Relaxed structures from a DFT study of Sn on Ni's site in Ni (Fm-3m)

They can include metastable forms and reference structures, such as a clean host or a free molecule. Learned potentials proposed many of the starting structures, and made any amorphous part.

A periodic cell (Ni107Sn, net moment 68.2 μB), relaxed in RPBE:
108
Lattice="0 -10.6589 0 -10.6589 0 0 0 0 -10.6589" pbc="T T T"
Ni -7.099 -8.882 -8.882
Ni -3.56 -8.882 -8.882
Sn 0 -8.882 -8.882
Ni -5.329 -7.102 -8.882
Ni -8.826 -7.049 -8.882
Ni -1.833 -7.049 -8.882
Ni -7.084 -5.308 -8.882
Ni -3.575 -5.308 -8.882
Ni 0 -5.322 -8.882
Ni -8.879 -3.553 -8.882
Ni -5.329 -3.553 -8.882
Ni -1.78 -3.553 -8.882
Ni -7.084 -1.798 -8.882
Ni -3.575 -1.798 -8.882
Ni 0 -1.784 -8.882
Ni -8.826 -0.056 -8.882
Ni -1.833 -0.056 -8.882
Ni -5.329 -0.004 -8.882
Ni -5.329 -8.882 -7.102
Ni -7.094 -7.097 -7.097
Ni -3.565 -7.097 -7.097
Ni -8.874 -5.317 -7.097
Ni -5.329 -5.325 -7.099
Ni -1.785 -5.317 -7.097
Ni -7.102 -3.553 -7.099
Ni -3.557 -3.553 -7.099
Ni 0 -3.553 -7.102
Ni -8.874 -1.789 -7.097
Ni -5.329 -1.781 -7.099
Ni -1.785 -1.789 -7.097
Ni -7.094 -0.009 -7.097
Ni -3.565 -0.009 -7.097
Ni -8.826 -8.882 -7.049
Ni -1.833 -8.882 -7.049
Ni 0 -7.049 -7.049
Ni 0 -0.056 -7.049
Ni -7.084 -8.882 -5.308
Ni -3.575 -8.882 -5.308
Ni 0 -8.882 -5.322
Ni -8.874 -7.097 -5.317
Ni -5.329 -7.099 -5.325
Ni -1.785 -7.097 -5.317
Ni -7.102 -5.325 -5.325
Ni -3.557 -5.325 -5.325
Ni 0 -5.308 -5.308
Ni -8.876 -3.553 -5.325
Ni -5.329 -3.553 -5.326
Ni -1.783 -3.553 -5.325
Ni -7.102 -1.78 -5.325
Ni -3.557 -1.78 -5.325
Ni 0 -1.798 -5.308
Ni -8.874 -0.009 -5.317
Ni -5.329 -0.007 -5.325
Ni -1.785 -0.009 -5.317
Ni -8.879 -8.882 -3.553
Ni -5.329 -8.882 -3.553
Ni -1.78 -8.882 -3.553
Ni -7.102 -7.099 -3.553
Ni -3.557 -7.099 -3.553
Ni 0 -7.102 -3.553
Ni -8.876 -5.325 -3.553
Ni -5.329 -5.326 -3.553
Ni -1.783 -5.325 -3.553
Ni -7.102 -3.553 -3.553
Ni -3.557 -3.553 -3.553
Ni 0 -3.553 -3.553
Ni -8.876 -1.781 -3.553
Ni -5.329 -1.78 -3.553
Ni -1.783 -1.781 -3.553
Ni -7.102 -0.007 -3.553
Ni -3.557 -0.007 -3.553
Ni 0 -0.004 -3.553
Ni -7.084 -8.882 -1.798
Ni -3.575 -8.882 -1.798
Ni 0 -8.882 -1.784
Ni -8.874 -7.097 -1.789
Ni -5.329 -7.099 -1.781
Ni -1.785 -7.097 -1.789
Ni -7.102 -5.325 -1.78
Ni -3.557 -5.325 -1.78
Ni 0 -5.308 -1.798
Ni -8.876 -3.553 -1.781
Ni -5.329 -3.553 -1.78
Ni -1.783 -3.553 -1.781
Ni -7.102 -1.78 -1.78
Ni -3.557 -1.78 -1.78
Ni 0 -1.798 -1.798
Ni -8.874 -0.009 -1.789
Ni -5.329 -0.007 -1.781
Ni -1.785 -0.009 -1.789
Ni -8.826 -8.882 -0.056
Ni -1.833 -8.882 -0.056
Ni 0 -7.049 -0.056
Ni 0 -0.056 -0.056
Ni -5.329 -8.882 -0.004
Ni -7.094 -7.097 -0.009
Ni -3.565 -7.097 -0.009
Ni -8.874 -5.317 -0.009
Ni -5.329 -5.325 -0.007
Ni -1.785 -5.317 -0.009
Ni -7.102 -3.553 -0.007
Ni -3.557 -3.553 -0.007
Ni 0 -3.553 -0.004
Ni -8.874 -1.789 -0.009
Ni -5.329 -1.781 -0.007
Ni -1.785 -1.789 -0.009
Ni -7.094 -0.009 -0.009
Ni -3.565 -0.009 -0.009

A periodic cell (Ni107Sn, net moment 64.5 μB), relaxed in PBEsol:
108
Lattice="0 -10.388 0 -10.388 0 0 0 0 -10.388" pbc="T T T"
Ni -6.918 -8.657 -8.657
Ni -3.47 -8.657 -8.657
Sn 0 -8.657 -8.657
Ni -8.601 -6.87 -8.657
Ni -5.194 -6.922 -8.657
Ni -1.787 -6.87 -8.657
Ni -6.904 -5.173 -8.657
Ni -3.484 -5.173 -8.657
Ni 0 -5.187 -8.657
Ni -8.653 -3.463 -8.657
Ni -5.194 -3.463 -8.657
Ni -1.735 -3.463 -8.657
Ni -6.904 -1.752 -8.657
Ni -3.484 -1.752 -8.657
Ni 0 -1.738 -8.657
Ni -8.601 -0.055 -8.657
Ni -1.787 -0.055 -8.657
Ni -5.194 -0.003 -8.657
Ni -8.601 -8.657 -6.87
Ni -5.194 -8.657 -6.922
Ni -1.787 -8.657 -6.87
Ni -6.913 -6.917 -6.917
Ni -3.475 -6.917 -6.917
Ni 0 -6.87 -6.87
Ni -8.648 -5.182 -6.917
Ni -5.194 -5.19 -6.919
Ni -1.74 -5.182 -6.917
Ni -6.921 -3.463 -6.919
Ni -3.467 -3.463 -6.919
Ni 0 -3.463 -6.922
Ni -8.648 -1.744 -6.917
Ni -5.194 -1.736 -6.919
Ni -1.74 -1.744 -6.917
Ni 0 -0.055 -6.87
Ni -6.913 -0.009 -6.917
Ni -3.475 -0.009 -6.917
Ni -6.904 -8.657 -5.173
Ni -3.484 -8.657 -5.173
Ni 0 -8.657 -5.187
Ni -8.648 -6.917 -5.182
Ni -5.194 -6.919 -5.19
Ni -1.74 -6.917 -5.182
Ni -6.921 -5.19 -5.19
Ni -3.467 -5.19 -5.19
Ni 0 -5.173 -5.173
Ni -8.65 -3.463 -5.19
Ni -5.194 -3.463 -5.191
Ni -1.738 -3.463 -5.19
Ni 0 -1.752 -5.173
Ni -6.921 -1.735 -5.19
Ni -3.467 -1.735 -5.19
Ni -8.648 -0.009 -5.182
Ni -5.194 -0.006 -5.19
Ni -1.74 -0.009 -5.182
Ni -8.653 -8.657 -3.463
Ni -5.194 -8.657 -3.463
Ni -1.735 -8.657 -3.463
Ni -6.921 -6.919 -3.463
Ni -3.467 -6.919 -3.463
Ni 0 -6.922 -3.463
Ni -8.65 -5.19 -3.463
Ni -5.194 -5.191 -3.463
Ni -1.738 -5.19 -3.463
Ni -6.922 -3.463 -3.463
Ni -3.466 -3.463 -3.463
Ni 0 -3.463 -3.463
Ni -8.65 -1.736 -3.463
Ni -5.194 -1.735 -3.463
Ni -1.738 -1.736 -3.463
Ni -6.921 -0.006 -3.463
Ni -3.467 -0.006 -3.463
Ni 0 -0.003 -3.463
Ni -6.904 -8.657 -1.752
Ni -3.484 -8.657 -1.752
Ni 0 -5.173 -1.752
Ni 0 -1.752 -1.752
Ni 0 -8.657 -1.738
Ni -8.648 -6.917 -1.744
Ni -5.194 -6.919 -1.736
Ni -1.74 -6.917 -1.744
Ni -6.921 -5.19 -1.735
Ni -3.467 -5.19 -1.735
Ni -8.65 -3.463 -1.736
Ni -5.194 -3.463 -1.735
Ni -1.738 -3.463 -1.736
Ni -6.921 -1.735 -1.735
Ni -3.467 -1.735 -1.735
Ni -8.648 -0.009 -1.744
Ni -5.194 -0.006 -1.736
Ni -1.74 -0.009 -1.744
Ni -8.601 -8.657 -0.055
Ni -1.787 -8.657 -0.055
Ni 0 -6.87 -0.055
Ni 0 -0.055 -0.055
Ni -5.194 -8.657 -0.003
Ni -6.913 -6.917 -0.009
Ni -3.475 -6.917 -0.009
Ni -8.648 -5.182 -0.009
Ni -5.194 -5.19 -0.006
Ni -1.74 -5.182 -0.009
Ni -6.921 -3.463 -0.006
Ni -3.467 -3.463 -0.006
Ni 0 -3.463 -0.003
Ni -8.648 -1.744 -0.009
Ni -5.194 -1.736 -0.006
Ni -1.74 -1.744 -0.009
Ni -6.913 -0.009 -0.009
Ni -3.475 -0.009 -0.009
